Relaxed structures from a DFT study of a free-standing (111) film of 5 cation layers cut from polar orthorhombic (Pca21) ZrO2; polar axis c, with 2 × (O replaced by NH) on each face per 46 Å² cell

They can include metastable forms, forms that only their symmetry keeps from distorting, and reference structures, such as a clean host or a free molecule. Many lattices were held, and may come from another functional. Learned potentials proposed many of the starting structures, and made any amorphous part.

A film (4 H, 4 N, 36 O and 20 Zr atoms), relaxed in r2SCAN+rVV10:
64
Lattice="7.1749 0 0 3.5716 6.3778 0 0 0 30.1" pbc="T T F"
H 8.605 5.862 7.022
H 3.578 2.462 7.109
N 8.727 5.778 8.033
N 3.53 2.574 8.128
O 4.657 6.36 8.079
O 6.971 2.553 8.695
Zr 1.757 1.598 9.036
Zr 3.481 4.919 8.951
Zr 5.198 1.424 9.121
Zr 7.261 4.613 9.308
O 3.391 0.285 9.806
O 9.05 3.744 9.888
O 5.23 4.373 9.864
O 6.475 0.077 10.222
O 4.699 2.049 11
O 1.537 1.467 11.083
O 7.233 4.607 11.41
Zr 3.475 0.466 11.945
Zr 5.369 3.731 12.041
O 3.397 4.498 12.033
Zr 8.867 3.379 12.11
Zr 7.173 0.266 12.208
O 6.952 2.308 12.729
O 5.432 5.806 12.758
O 5.188 0.088 12.884
O 2.933 2.059 13.175
O 8.297 4.054 13.993
O 5.144 3.53 14.09
O 7.222 0.223 14.382
Zr 7.049 2.488 14.909
O 3.388 0.121 15.005
Zr 8.949 5.732 15.015
Zr 5.24 5.427 15.147
Zr 3.578 2.278 15.175
O 5.428 1.448 15.724
O 3.328 4.301 15.722
O 1.586 2.058 15.848
O 6.536 4.071 16.172
O 4.681 6.043 17.01
O 8.745 5.571 17.085
O 3.639 2.243 17.354
Zr 3.383 4.457 17.889
Zr 1.773 1.392 18.023
O 6.912 2.114 18.01
Zr 5.208 1.062 18.128
Zr 7.171 4.301 18.159
O 6.913 6.324 18.714
N 8.976 3.449 18.774
O 5.135 4.054 18.901
O 10.074 6.079 19.231
O 4.577 1.7 20.042
O 1.542 1.143 20.078
O 7.165 4.362 20.413
Zr 3.415 0.092 20.924
Zr 8.723 3.035 20.89
Zr 5.299 3.475 20.88
Zr 10.562 6.362 21.15
O 3.307 4.044 21.206
O 6.824 2.115 21.621
O 5.254 5.51 21.719
O 8.71 6.084 21.87
N 2.668 1.69 22.42
H 3.323 2.211 22.994
H 2.122 1.138 23.078

A film (4 H, 4 N, 36 O and 20 Zr atoms), relaxed in r2SCAN+rVV10:
64
Lattice="7.1749 0 0 3.5716 6.3778 0 0 0 30.1" pbc="T T F"
H 1.085 0.031 6.986
H 8.576 5.936 7.065
N 4.82 6.238 7.981
N 8.718 5.812 8.07
O 3.53 2.494 8.368
O 6.937 2.539 8.695
Zr 3.44 4.91 9.045
Zr 5.171 1.441 9.142
Zr 1.786 1.607 9.097
Zr 7.17 4.637 9.288
O 3.387 0.278 9.89
O 8.97 3.761 9.859
O 5.185 4.342 9.93
O 6.558 0.107 10.225
O 1.548 1.496 11.128
O 4.762 2.002 11.08
O 7.199 4.587 11.431
Zr 3.474 0.466 12.008
O 3.381 4.493 12.014
Zr 8.842 3.403 12.137
Zr 5.358 3.712 12.077
Zr 7.172 0.275 12.249
O 6.957 2.299 12.792
O 5.412 5.809 12.794
O 5.198 0.039 12.911
O 2.94 2.078 13.207
O 8.297 4.046 14.035
O 5.136 3.537 14.133
O 7.213 0.217 14.426
O 3.386 0.12 15.013
Zr 7.046 2.487 14.958
Zr 8.945 5.728 15.053
Zr 3.572 2.281 15.208
Zr 5.236 5.43 15.182
O 5.418 1.447 15.758
O 3.321 4.301 15.762
O 1.586 2.048 15.884
O 6.537 4.079 16.21
O 4.681 6.04 17.049
O 8.74 5.573 17.123
O 3.634 2.243 17.391
Zr 3.378 4.458 17.923
O 6.908 2.114 18.036
Zr 1.769 1.393 18.06
Zr 5.203 1.064 18.162
Zr 7.166 4.304 18.198
N 8.971 3.45 18.811
O 6.908 6.325 18.751
O 5.131 4.051 18.936
O 10.07 6.08 19.266
O 1.537 1.144 20.115
O 4.573 1.699 20.078
O 7.16 4.363 20.45
Zr 8.718 3.036 20.925
Zr 5.294 3.475 20.915
Zr 3.411 0.094 20.963
O 3.302 4.045 21.239
Zr 10.557 6.363 21.184
O 6.819 2.116 21.656
O 5.248 5.511 21.756
O 8.705 6.085 21.907
N 2.663 1.692 22.457
H 3.318 2.213 23.032
H 2.115 1.141 23.114

A film (4 H, 4 N, 36 O and 20 Zr atoms), relaxed in r2SCAN+rVV10:
64
Lattice="7.1749 0 0 3.5716 6.3778 0 0 0 30" pbc="T T F"
H 8.662 5.878 6.976
H 6.97 2.365 7.308
N 8.756 5.814 7.991
O 4.736 6.284 8.072
O 3.511 2.43 8.208
N 6.99 2.557 8.316
Zr 1.79 1.603 8.976
Zr 3.468 5.001 8.994
Zr 5.127 1.483 9.051
Zr 7.244 4.612 9.201
O 3.395 0.251 9.779
O 9.007 3.735 9.8
O 5.233 4.223 9.768
O 6.511 0.151 10.166
O 1.541 1.481 11.024
O 4.721 2.003 10.998
O 7.207 4.575 11.341
Zr 3.479 0.448 11.897
O 3.397 4.501 11.874
Zr 8.861 3.382 12.042
Zr 5.363 3.712 11.975
Zr 7.176 0.278 12.169
O 6.956 2.299 12.693
O 5.417 5.801 12.7
O 5.197 0.037 12.824
O 2.936 2.066 13.113
O 8.311 4.039 13.94
O 5.133 3.532 14.031
O 7.215 0.212 14.336
O 3.385 0.114 14.929
Zr 7.047 2.485 14.86
Zr 8.942 5.722 14.963
Zr 3.571 2.276 15.112
Zr 5.236 5.422 15.091
O 5.419 1.445 15.661
O 3.324 4.295 15.673
O 1.584 2.044 15.792
O 6.542 4.072 16.113
O 8.741 5.569 17.034
O 4.684 6.032 16.959
O 3.634 2.235 17.299
Zr 3.379 4.452 17.836
O 6.909 2.109 17.945
Zr 1.77 1.387 17.967
Zr 5.202 1.06 18.074
Zr 7.167 4.297 18.105
N 8.971 3.444 18.72
O 6.908 6.319 18.662
O 5.132 4.043 18.846
O 10.072 6.075 19.176
O 1.537 1.139 20.024
O 4.574 1.693 19.99
O 7.16 4.356 20.359
Zr 8.718 3.03 20.836
Zr 5.295 3.469 20.827
Zr 3.41 0.087 20.87
O 3.303 4.039 21.15
Zr 10.557 6.357 21.096
O 6.819 2.11 21.568
O 5.248 5.504 21.665
O 8.705 6.077 21.816
N 2.663 1.685 22.365
H 3.32 2.206 22.939
H 2.116 1.135 23.024

A film (4 H, 4 N, 36 O and 20 Zr atoms), relaxed in r2SCAN+rVV10:
64
Lattice="7.1749 0 0 3.5716 6.3778 0 0 0 30.1" pbc="T T F"
H 8.61 5.847 7.004
H 3.573 2.462 7.094
N 8.725 5.767 8.016
N 3.527 2.568 8.114
O 4.648 6.354 8.068
O 6.967 2.547 8.678
Zr 3.475 4.913 8.944
Zr 1.754 1.592 9.022
Zr 5.195 1.414 9.1
Zr 7.26 4.605 9.29
O 3.388 0.277 9.784
O 5.23 4.366 9.847
O 9.045 3.734 9.874
O 6.465 0.071 10.21
O 4.69 2.042 10.978
O 1.533 1.455 11.067
O 7.23 4.605 11.392
Zr 3.471 0.46 11.924
Zr 5.367 3.72 12.011
O 3.394 4.494 12.013
Zr 8.862 3.372 12.096
Zr 7.167 0.264 12.201
O 6.951 2.307 12.711
O 5.432 5.795 12.752
O 5.182 0.089 12.868
O 2.923 2.05 13.156
O 8.29 4.056 13.978
O 5.134 3.511 14.054
O 7.217 0.222 14.367
Zr 7.04 2.498 14.906
O 3.382 0.121 14.992
Zr 8.945 5.732 15.009
Zr 5.247 5.404 15.085
Zr 3.577 2.273 15.155
O 5.422 1.444 15.71
O 3.339 4.303 15.689
O 1.586 2.068 15.829
O 6.495 4.069 16.15
O 4.669 6.036 16.971
O 8.749 5.548 17.07
O 3.622 2.254 17.331
Zr 3.429 4.487 17.842
Zr 1.778 1.348 17.959
O 6.956 2.117 17.979
Zr 5.224 1.08 18.114
Zr 7.159 4.317 18.203
O 6.888 6.348 18.629
O 9.015 3.43 18.695
O 5.127 4.015 18.819
O 10.086 6.055 19.173
O 1.566 1.178 20.018
O 4.656 1.654 20.005
N 7.202 4.339 20.343
Zr 3.427 0.048 20.895
Zr 8.722 3.017 20.919
Zr 5.378 3.475 20.87
O 3.307 4.031 21.072
Zr 10.546 6.348 21.129
O 6.846 2.069 21.662
O 5.233 5.508 21.699
O 8.728 6.087 21.882
N 2.668 1.673 22.43
H 3.358 2.162 22.994
H 2.132 1.121 23.096

A film (4 H, 4 N, 36 O and 20 Zr atoms), relaxed in r2SCAN+rVV10:
64
Lattice="7.1749 0 0 3.5716 6.3778 0 0 0 30.1" pbc="T T F"
H 8.598 5.854 6.989
H 3.568 2.461 7.076
N 8.719 5.772 8
O 4.648 6.355 8.048
N 3.521 2.571 8.095
O 6.963 2.549 8.66
Zr 3.472 4.914 8.921
Zr 1.748 1.594 9.003
Zr 5.19 1.419 9.085
Zr 7.252 4.609 9.276
O 3.384 0.281 9.772
O 5.223 4.368 9.83
O 9.041 3.739 9.857
O 6.466 0.074 10.188
O 1.53 1.461 11.049
O 4.69 2.045 10.964
O 7.223 4.605 11.377
Zr 3.466 0.465 11.911
Zr 5.361 3.722 12.005
O 3.389 4.496 11.999
Zr 8.859 3.374 12.078
Zr 7.164 0.264 12.173
O 6.947 2.303 12.694
O 5.423 5.802 12.732
O 5.181 0.088 12.845
O 2.927 2.057 13.141
O 5.137 3.522 14.047
O 8.283 4.055 13.956
O 7.21 0.225 14.349
Zr 7.039 2.48 14.879
O 3.38 0.117 14.967
Zr 8.94 5.729 14.974
Zr 5.234 5.421 15.079
Zr 3.558 2.272 15.155
O 5.413 1.443 15.705
O 3.342 4.305 15.677
O 1.577 2.071 15.796
O 6.505 4.071 16.131
O 8.741 5.532 17.026
O 4.681 6.03 16.971
O 3.613 2.26 17.346
Zr 3.424 4.479 17.832
Zr 1.761 1.342 18.04
O 6.926 2.131 17.966
Zr 5.215 1.056 18.077
Zr 7.152 4.302 18.101
O 6.938 6.301 18.639
O 8.975 3.47 18.682
O 5.15 4.067 18.825
O 10.059 6.039 19.141
O 4.65 1.674 19.969
N 1.549 1.159 20.061
O 7.186 4.317 20.313
Zr 5.325 3.447 20.843
Zr 3.395 0.075 20.87
Zr 8.702 2.939 20.962
O 3.323 4.015 21.049
Zr 10.599 6.333 21.081
O 6.81 2.135 21.686
O 5.281 5.45 21.71
O 8.73 6.089 21.788
N 2.723 1.682 22.455
H 3.413 2.166 23.024
H 2.215 1.091 23.111

A film (4 H, 4 N, 36 O and 20 Zr atoms), relaxed in r2SCAN+rVV10:
64
Lattice="7.1749 0 0 3.5716 6.3778 0 0 0 30.2" pbc="T T F"
H 1.036 0.055 7.018
H 8.579 5.917 7.088
N 4.798 6.251 8.006
N 8.719 5.8 8.093
O 3.537 2.493 8.392
O 6.935 2.54 8.724
Zr 1.792 1.605 9.126
Zr 3.443 4.908 9.074
Zr 5.174 1.431 9.16
Zr 7.181 4.628 9.316
O 3.387 0.275 9.907
O 8.975 3.75 9.889
O 5.191 4.354 9.956
O 6.541 0.098 10.26
O 4.755 2.004 11.097
O 1.546 1.485 11.156
O 7.205 4.588 11.456
Zr 3.476 0.463 12.027
O 3.382 4.491 12.046
Zr 5.362 3.707 12.091
Zr 8.843 3.396 12.174
Zr 7.168 0.274 12.283
O 6.959 2.301 12.818
O 5.418 5.802 12.832
O 5.194 0.047 12.942
O 2.934 2.068 13.236
O 5.131 3.521 14.143
O 8.294 4.051 14.068
O 7.213 0.217 14.457
Zr 7.04 2.499 15
O 3.384 0.121 15.056
Zr 8.946 5.73 15.098
Zr 3.575 2.278 15.237
Zr 5.246 5.407 15.171
O 5.417 1.445 15.792
O 3.337 4.303 15.782
O 1.588 2.061 15.914
O 6.498 4.075 16.237
O 4.672 6.035 17.06
O 8.747 5.551 17.159
O 3.622 2.254 17.419
Zr 3.429 4.487 17.932
Zr 1.779 1.348 18.044
O 6.956 2.117 18.057
Zr 5.222 1.081 18.201
Zr 7.158 4.318 18.29
O 6.888 6.349 18.716
O 9.014 3.43 18.781
O 5.128 4.013 18.906
O 10.086 6.056 19.26
O 1.565 1.178 20.103
O 4.655 1.654 20.091
N 7.201 4.339 20.431
Zr 3.426 0.048 20.979
Zr 8.721 3.016 21.005
Zr 5.378 3.475 20.958
O 3.305 4.03 21.161
Zr 10.545 6.348 21.216
O 6.846 2.069 21.747
O 5.232 5.508 21.784
O 8.727 6.089 21.968
N 2.666 1.671 22.516
H 3.356 2.16 23.081
H 2.13 1.118 23.182
